Relaxed structures from a DFT study of Zn on Ga's site at the Ga core of the 90° Shockley partial in GaAs (F-43m)

They can include metastable forms and reference structures, such as a clean host or a free molecule. Learned potentials proposed many of the starting structures, and made any amorphous part.

The defect in the dipole's cell (As288Ga287Zn, charge +3), relaxed in r2SCAN:
576
Lattice="19.6274 -19.6999 0.0151 21.968 19.6999 -0.0305 0 0 16.0337" pbc="T T T"
Ga 22.733 -15.987 0.009
Ga 17.998 -12.711 0.009
As 10.979 -10.266 0.019
As 17.967 -10.251 0.006
Ga 20.285 -9.434 0.005
As 20.321 -6.975 0.004
As 27.198 -6.977 0
Ga 15.696 -6.163 0
Ga 22.638 -6.15 0.001
Ga 29.504 -6.19 0.019
Ga 8.613 -6.132 0.012
As 8.548 -3.657 0.016
As 22.758 -3.69 -0.002
As 29.561 -3.736 0.011
Ga 3.836 -2.872 0.008
Ga 18.187 -2.876 -0.004
As 3.533 -0.411 0.034
Ga 14.407 0.667 0.021
As 35.449 2.824 -0.001
As 7.654 2.923 0.002
As 21.134 2.874 -0.008
Ga 23.473 3.713 -0.01
Ga 37.76 3.709 -0.017
Ga 16.644 3.759 -0.002
As 30.6 6.097 0.027
As 16.697 6.192 0.003
As 23.581 6.166 -0.005
Ga 32.937 6.944 -0.004
Ga 12.146 7.019 -0.011
Ga 19.006 6.993 -0.003
Ga 25.914 6.976 -0.001
As 12.139 9.439 -0.003
As 19.023 9.439 0.001
As 25.951 9.439 -0.005
Ga 14.438 10.226 0.029
Ga 21.324 10.266 -0.008
Ga 28.279 10.255 0.007
As 21.289 12.722 -0.014
As 28.261 12.727 -0.009
Ga 16.695 13.472 -0.011
Ga 23.594 13.544 -0.017
Ga 18.856 16.8 -0.026
Ga 8.101 0.491 0.075
Ga 30.586 3.613 0.082
As 14.409 12.658 0.069
Ga 31.874 -3.012 0.214
As 32.432 -0.624 0.721
As 34.727 -0.616 1.734
As 12.238 -3.634 1.917
As 28.785 -0.473 1.946
Ga 24.319 0.43 1.928
Ga 11.087 0.682 1.921
As 16.991 -16.817 2.003
Ga 19.292 -15.983 2.007
As 19.172 -13.532 2.007
As 26.043 -13.485 1.995
Ga 14.47 -12.753 2.013
Ga 21.473 -12.709 2.006
As 14.464 -10.27 2.01
As 21.437 -10.256 2.005
As 28.3 -10.217 2.002
Ga 30.615 -9.485 2.009
Ga 9.812 -9.418 2.028
Ga 16.797 -9.443 2.013
Ga 23.736 -9.427 2.006
As 30.606 -7.064 2.01
As 16.837 -6.971 2.017
As 23.766 -6.976 2.004
As 9.823 -6.923 2.018
Ga 19.174 -6.158 2.009
Ga 26.069 -6.164 2.001
Ga 12.175 -6.118 1.97
As 5.045 -3.668 2.022
As 19.298 -3.695 2.012
As 26.161 -3.71 1.996
Ga 35.109 -3.033 2.004
Ga 14.649 -2.879 1.975
Ga 21.639 -2.859 1.998
Ga 28.467 -2.928 2.011
Ga 7.364 -2.796 2.046
As 15.073 -0.421 2.046
As 21.957 -0.411 1.978
Ga 4.691 0.441 2.04
Ga 17.447 0.431 2.002
Ga 39.293 0.433 1.951
As 4.248 2.879 1.997
As 17.697 2.878 2.004
As 24.63 2.874 1.983
As 10.908 3.067 1.994
Ga 34.157 3.567 2.004
Ga 20.022 3.707 1.997
Ga 27.007 3.668 1.993
Ga 6.486 3.783 1.986
Ga 13.222 3.809 2.044
As 27.084 6.135 1.997
As 34.101 6.066 1.991
As 13.261 6.23 2.009
As 20.124 6.159 2.002
Ga 29.434 6.931 2.037
Ga 15.572 6.99 2.017
Ga 22.438 6.991 1.999
Ga 8.684 7.065 1.976
As 15.579 9.423 2.027
As 22.474 9.448 1.998
As 29.459 9.419 2.011
Ga 17.874 10.244 2.007
Ga 24.791 10.271 1.997
As 17.836 12.69 2.003
As 24.77 12.734 1.991
Ga 20.123 13.525 1.991
Ga 27.088 13.564 1.997
As 20.016 15.979 1.976
Ga 22.297 16.817 1.97
As 21.994 19.276 1.95
Ga 32.893 -6.291 2.116
As 31.708 2.769 2.134
As 32.856 -3.864 2.239
As 7.104 -0.324 2.155
Ga 31.031 0.396 2.45
As 11.784 -0.44 3.912
As 38.09 -0.429 3.894
Ga 27.637 0.406 3.899
Ga 35.701 0.414 3.868
As 20.442 -16.823 4.009
Ga 22.724 -15.984 4.016
As 15.677 -13.546 4.011
As 22.615 -13.537 4.012
Ga 17.997 -12.72 4.01
Ga 24.897 -12.703 4.013
As 10.98 -10.279 4.025
As 17.969 -10.261 4.011
As 24.86 -10.262 4.01
Ga 13.305 -9.416 4.013
Ga 20.286 -9.439 4.009
Ga 27.148 -9.449 4.009
As 20.323 -6.981 4.008
As 27.153 -7.023 4.009
As 13.325 -6.927 4.004
Ga 29.465 -6.322 4.013
Ga 22.636 -6.152 4.006
Ga 15.676 -6.126 4.018
Ga 8.664 -6.043 4.027
As 29.458 -3.91 4
As 36.243 -3.764 4.026
As 22.752 -3.696 4.001
As 15.768 -3.647 4.029
As 8.675 -3.526 4.031
Ga 3.789 -2.878 4.007
Ga 11.14 -2.856 3.965
Ga 18.152 -2.859 4.011
Ga 25.068 -2.872 3.996
As 3.465 -0.42 3.977
As 18.466 -0.408 4.048
As 25.333 -0.42 3.97
Ga 1.138 0.426 3.97
Ga 20.841 0.426 3.999
As 28.144 2.827 4.021
As 14.299 2.902 4.011
As 21.141 2.873 3.998
As 35.421 2.855 3.989
As 7.56 3.015 4.011
Ga 16.607 3.712 4.018
Ga 23.482 3.704 3.99
Ga 37.758 3.697 3.97
Ga 9.802 3.902 4.039
As 16.683 6.156 4.018
As 23.59 6.163 3.997
As 9.83 6.306 3.978
Ga 32.939 6.928 4.005
Ga 12.137 7.04 4.016
Ga 18.989 6.974 4.007
Ga 25.924 6.981 3.998
As 19.014 9.421 4.006
As 12.132 9.46 4.012
As 25.966 9.451 3.997
Ga 14.443 10.208 4.04
Ga 21.314 10.254 4.002
Ga 28.297 10.282 4.007
As 21.277 12.709 3.995
As 28.3 12.768 3.996
Ga 16.694 13.487 4.015
Ga 23.578 13.531 3.99
As 23.464 15.986 3.978
Ga 18.858 16.819 3.972
Ga 14.062 0.465 4.095
Ga 30.569 3.604 4.129
As 30.594 6.089 4.069
As 14.426 12.633 4.078
Ga 31.668 -3.038 4.242
Ga 8.088 0.633 4.281
As 31.151 -0.636 4.769
Ga 10.273 0.632 5.463
As 28.846 -0.619 5.758
As 34.788 -0.48 5.919
Ga 39.25 0.419 5.912
As 10.935 2.956 5.949
As 21.976 19.282 5.935
As 16.961 -16.827 6.01
Ga 19.269 -15.994 6.011
As 19.158 -13.541 6.017
As 26.034 -13.485 6.031
Ga 14.509 -12.714 6.019
Ga 21.46 -12.716 6.016
As 21.427 -10.263 6.017
As 14.485 -10.246 6.013
As 28.299 -10.221 6.015
Ga 30.608 -9.466 6.033
Ga 9.814 -9.422 6.027
Ga 16.813 -9.429 6.013
Ga 23.726 -9.436 6.014
As 16.849 -6.965 6.009
As 23.751 -6.988 6.013
As 30.604 -7.041 6.038
As 9.824 -6.928 6.026
Ga 19.182 -6.153 6.01
Ga 26.054 -6.191 6.015
Ga 12.169 -6.091 6.027
As 4.993 -3.713 6.005
As 19.304 -3.694 6.006
As 26.122 -3.748 6.01
As 12.222 -3.597 6.043
Ga 28.423 -3.022 5.985
Ga 21.642 -2.861 6.005
Ga 35.085 -2.942 6.014
Ga 7.289 -2.828 6.01
As 6.736 -0.409 6.035
As 21.947 -0.413 6.005
Ga 4.458 0.425 6.022
Ga 24.281 0.44 5.989
As 4.219 2.883 6.011
As 17.7 2.867 6.019
As 24.608 2.882 6.004
Ga 20.02 3.696 6.005
Ga 26.97 3.694 5.997
Ga 34.239 3.683 6.033
Ga 6.465 3.781 6.025
Ga 13.222 3.756 6.016
As 34.156 6.144 6.008
As 13.256 6.191 6.003
As 20.122 6.151 6.009
As 27.072 6.153 6.01
Ga 15.56 6.978 6.026
Ga 22.436 6.978 6.002
Ga 29.417 6.958 6.045
Ga 8.684 7.055 5.994
As 15.576 9.414 6.04
As 22.468 9.434 6.003
As 29.453 9.435 6.018
Ga 17.873 10.229 6.011
Ga 24.783 10.249 6.001
As 17.842 12.672 6.007
As 24.749 12.709 5.994
Ga 20.12 13.529 5.997
Ga 27.062 13.529 5.993
As 20.009 15.986 5.982
Ga 22.289 16.822 5.978
Ga 32.902 -6.281 6.092
Ga 14.63 -2.799 6.059
Ga 17.326 0.427 6.073
As 31.91 2.821 6.147
As 32.871 -3.85 6.17
As 14.935 -0.344 6.204
Ga 32.558 0.442 6.454
As 10.142 -0.403 7.707
Ga 10.804 -2.8 7.94
As 25.493 -0.417 7.928
Ga 27.892 0.419 7.891
Ga 35.941 0.388 7.877
Ga 9.854 3.822 7.947
As 20.423 -16.825 8.021
Ga 22.703 -15.982 8.018
As 15.681 -13.538 8.027
As 22.614 -13.53 8.023
Ga 17.999 -12.713 8.025
Ga 24.891 -12.666 8.02
As 10.98 -10.269 8.035
As 17.968 -10.253 8.022
As 24.874 -10.226 8.022
Ga 13.311 -9.433 8.02
Ga 20.284 -9.434 8.021
Ga 27.172 -9.414 8.019
As 13.351 -6.955 8.007
As 20.321 -6.975 8.018
As 27.197 -6.972 8.022
Ga 8.589 -6.152 8.025
Ga 29.504 -6.19 8.035
Ga 15.697 -6.15 8.018
Ga 22.637 -6.149 8.018
As 36.234 -3.79 8.002
As 8.498 -3.689 8.014
As 15.819 -3.688 8.016
As 22.757 -3.689 8.011
As 29.563 -3.735 8.027
Ga 3.796 -2.889 8.017
Ga 18.179 -2.871 8.017
Ga 25.077 -2.857 8.008
As 3.408 -0.436 8.037
As 18.504 -0.424 8.026
As 38.243 -0.435 7.96
Ga 1.075 0.417 8.012
Ga 7.864 0.43 8.003
Ga 20.835 0.426 8.003
As 35.449 2.822 8.017
As 7.625 2.898 7.99
As 21.135 2.871 8.014
As 28.18 2.856 7.978
As 14.362 3.001 8.02
Ga 23.47 3.709 8.009
Ga 37.76 3.706 8.002
Ga 16.645 3.763 8.017
As 30.6 6.096 8.043
As 9.833 6.242 7.976
As 16.71 6.194 8.025
As 23.578 6.161 8.012
Ga 32.938 6.942 8.012
Ga 12.133 7.012 8
Ga 19.007 6.998 8.014
Ga 25.91 6.968 8.015
As 12.132 9.434 8.007
As 19.023 9.441 8.018
As 25.943 9.428 8.011
Ga 14.432 10.221 8.044
Ga 28.27 10.24 8.022
Ga 21.321 10.263 8.007
As 21.278 12.716 8.003
As 28.241 12.706 8.004
Ga 16.693 13.471 8.005
Ga 23.579 13.532 7.998
As 23.465 15.988 7.987
Ga 18.857 16.8 7.992
Ga 30.586 3.612 8.097
As 14.407 12.656 8.085
Ga 31.876 -3.011 8.23
Ga 13.859 0.623 8.274
As 32.436 -0.623 8.738
Ga 11.606 0.657 9.314
As 34.731 -0.617 9.753
As 12.22 -3.568 9.898
Ga 24.329 0.431 9.941
As 10.987 2.975 9.905
As 16.986 -16.82 10.027
Ga 19.285 -15.983 10.03
As 19.168 -13.533 10.028
As 26.041 -13.496 10.01
Ga 14.469 -12.755 10.032
Ga 21.468 -12.708 10.027
As 14.465 -10.272 10.029
As 21.435 -10.255 10.024
As 28.302 -10.242 10.015
Ga 30.61 -9.488 10.02
Ga 9.815 -9.416 10.04
Ga 16.799 -9.445 10.028
Ga 23.734 -9.425 10.027
As 30.604 -7.067 10.025
As 16.841 -6.977 10.028
As 23.764 -6.974 10.022
As 9.828 -6.922 10.022
Ga 19.176 -6.16 10.025
Ga 26.067 -6.161 10.021
Ga 12.169 -6.064 9.972
As 5.001 -3.708 10.031
As 19.303 -3.699 10.025
As 26.16 -3.707 10.014
Ga 35.11 -3.034 10.022
Ga 21.642 -2.86 10.014
Ga 28.467 -2.928 10.027
Ga 14.657 -2.823 9.994
As 28.784 -0.473 9.96
As 6.889 -0.439 10.044
As 21.976 -0.412 9.986
Ga 4.523 0.431 10.027
Ga 17.452 0.424 10.049
Ga 39.285 0.43 9.989
As 4.231 2.882 10.007
As 17.706 2.873 10.022
As 24.632 2.875 10.001
Ga 34.157 3.566 10.021
Ga 20.018 3.703 10.02
Ga 27.008 3.668 10.011
Ga 6.478 3.769 9.951
Ga 13.227 3.865 9.98
As 27.085 6.135 10.014
As 34.101 6.065 10.009
As 20.124 6.155 10.018
As 13.274 6.271 10.019
Ga 8.695 7.033 9.976
Ga 15.582 7.009 10.026
Ga 22.435 6.985 10.016
As 15.586 9.437 10.042
As 22.468 9.441 10.014
As 29.46 9.418 10.026
Ga 17.878 10.252 10.023
Ga 24.783 10.256 10.013
As 17.837 12.695 10.022
As 24.751 12.716 10.006
Ga 20.123 13.527 10.01
Ga 27.066 13.531 10.01
As 20.013 15.979 9.998
Ga 22.292 16.816 9.994
As 21.982 19.275 10.004
Ga 32.891 -6.293 10.132
Ga 7.325 -2.898 10.059
As 15.141 -0.403 10.075
Ga 29.435 6.931 10.054
As 31.707 2.769 10.151
As 32.856 -3.865 10.256
Ga 31.031 0.396 10.465
As 11.478 -0.306 11.69
Ga 11.148 -2.741 11.944
As 38.084 -0.43 11.927
Ga 27.641 0.407 11.916
Ga 35.697 0.414 11.891
Ga 9.927 3.809 11.938
As 20.448 -16.823 12.033
Ga 22.73 -15.983 12.033
As 15.676 -13.547 12.031
As 22.617 -13.537 12.032
Ga 17.996 -12.72 12.03
Ga 24.901 -12.709 12.026
As 10.979 -10.275 12.04
As 17.969 -10.261 12.029
As 24.863 -10.267 12.027
Ga 27.154 -9.461 12.02
Ga 13.3 -9.404 12.023
Ga 20.285 -9.44 12.028
As 20.323 -6.983 12.026
As 27.154 -7.032 12.024
As 13.321 -6.91 12.003
Ga 29.465 -6.325 12.03
Ga 22.636 -6.151 12.024
Ga 8.665 -6.06 12.029
Ga 15.68 -6.137 12.027
As 29.457 -3.913 12.016
As 36.242 -3.765 12.046
As 15.778 -3.669 12.025
As 22.754 -3.696 12.018
As 8.698 -3.55 12.019
Ga 3.797 -2.892 12.033
Ga 18.162 -2.869 12.026
Ga 25.07 -2.869 12.014
As 18.548 -0.425 12.041
As 25.338 -0.417 11.988
Ga 1.145 0.426 12.024
Ga 13.886 0.439 11.986
Ga 20.893 0.426 12.019
Ga 7.606 0.656 12.037
As 28.146 2.828 12.038
As 14.263 2.893 11.975
As 21.149 2.875 12.018
As 35.419 2.855 12.01
As 7.617 3.04 11.996
Ga 16.576 3.699 12.011
Ga 23.486 3.707 12.01
Ga 37.756 3.696 11.992
As 9.84 6.238 11.97
As 16.679 6.15 12.027
As 23.592 6.165 12.015
Ga 32.939 6.931 12.022
Ga 12.13 7.045 12.015
Ga 18.985 6.97 12.019
Ga 25.925 6.981 12.016
As 19.014 9.42 12.022
As 25.966 9.449 12.014
As 12.125 9.464 12.027
Ga 21.314 10.253 12.019
Ga 28.297 10.278 12.023
As 21.277 12.708 12.014
As 28.299 12.763 12.008
Ga 16.693 13.487 12.033
Ga 23.579 13.528 12.01
As 23.467 15.985 12
Ga 18.858 16.819 11.994
As 3.483 -0.429 12.051
Ga 30.569 3.606 12.147
As 30.594 6.091 12.087
Ga 14.441 10.208 12.053
As 14.424 12.633 12.095
Ga 31.667 -3.039 12.259
As 31.149 -0.637 12.785
As 28.845 -0.62 13.776
Zn 10.966 0.719 13.781
As 34.779 -0.481 13.938
Ga 39.255 0.422 13.941
Ga 13.225 3.824 13.948
As 16.968 -16.824 14.029
Ga 19.277 -15.992 14.033
As 19.16 -13.539 14.037
As 26.054 -13.493 14.04
Ga 14.506 -12.71 14.034
Ga 21.463 -12.717 14.037
As 21.428 -10.264 14.035
As 14.482 -10.241 14.023
As 28.308 -10.24 14.023
Ga 9.816 -9.417 14.045
Ga 16.812 -9.433 14.031
Ga 23.727 -9.437 14.028
As 16.85 -6.971 14.024
As 23.752 -6.989 14.03
As 9.827 -6.921 14.038
Ga 19.183 -6.159 14.029
Ga 26.055 -6.193 14.029
Ga 12.168 -6.075 14.024
As 5.032 -3.694 14.027
As 19.31 -3.7 14.023
As 26.122 -3.749 14.026
As 12.212 -3.574 14.026
Ga 28.423 -3.023 14.002
Ga 7.364 -2.881 14.004
Ga 21.649 -2.863 14.024
Ga 35.082 -2.942 14.032
As 15.002 -0.407 14.007
As 21.972 -0.415 14.031
Ga 4.595 0.436 14.048
Ga 17.41 0.431 14.018
Ga 24.298 0.442 14.013
As 4.258 2.883 14.021
As 17.687 2.876 14.02
As 24.614 2.884 14.023
As 10.949 3.066 13.991
Ga 20.019 3.703 14.019
Ga 26.975 3.697 14.016
As 34.154 6.146 14.025
As 13.274 6.24 14.013
As 20.122 6.156 14.023
As 27.074 6.156 14.028
Ga 8.709 7.029 13.989
Ga 15.577 7.002 14.027
Ga 22.44 6.983 14.019
As 22.473 9.44 14.021
As 29.455 9.439 14.036
Ga 17.881 10.238 14.026
Ga 24.791 10.258 14.018
As 17.848 12.678 14.025
As 24.764 12.721 14.012
Ga 20.126 13.534 14.016
Ga 27.082 13.54 14.01
As 20.017 15.99 14.002
Ga 22.299 16.824 14.002
As 21.988 19.283 13.978
Ga 30.611 -9.467 14.051
As 30.604 -7.042 14.057
Ga 32.901 -6.282 14.109
Ga 14.632 -2.868 14.054
As 6.999 -0.409 14.101
Ga 34.236 3.684 14.051
Ga 6.504 3.774 14.052
Ga 29.419 6.961 14.063
As 15.585 9.431 14.056
As 32.868 -3.851 14.187
As 31.909 2.822 14.165
Ga 32.552 0.442 14.472
As 10.527 -0.378 15.896
Ga 27.895 0.419 15.911
Ga 35.934 0.39 15.892
As 20.449 -16.822 16.034
As 15.68 -13.535 16.041
As 22.627 -13.534 16.036
Ga 24.902 -12.669 16.035
As 24.878 -10.229 16.032
Ga 13.31 -9.433 16.032
Ga 27.177 -9.419 16.026
As 13.346 -6.955 16.011
As 36.234 -3.79 16.018
As 15.824 -3.697 16.027
Ga 25.079 -2.858 16.025
Ga 10.887 -2.839 16.01
As 18.503 -0.426 16.022
As 25.497 -0.418 15.953
As 38.232 -0.437 15.973
Ga 1.153 0.425 16.021
Ga 20.843 0.428 16.016
As 28.182 2.856 15.996
As 14.291 3.047 16.018
Ga 9.857 3.882 15.983
As 9.838 6.286 16.014
As 23.495 16.003 16.004
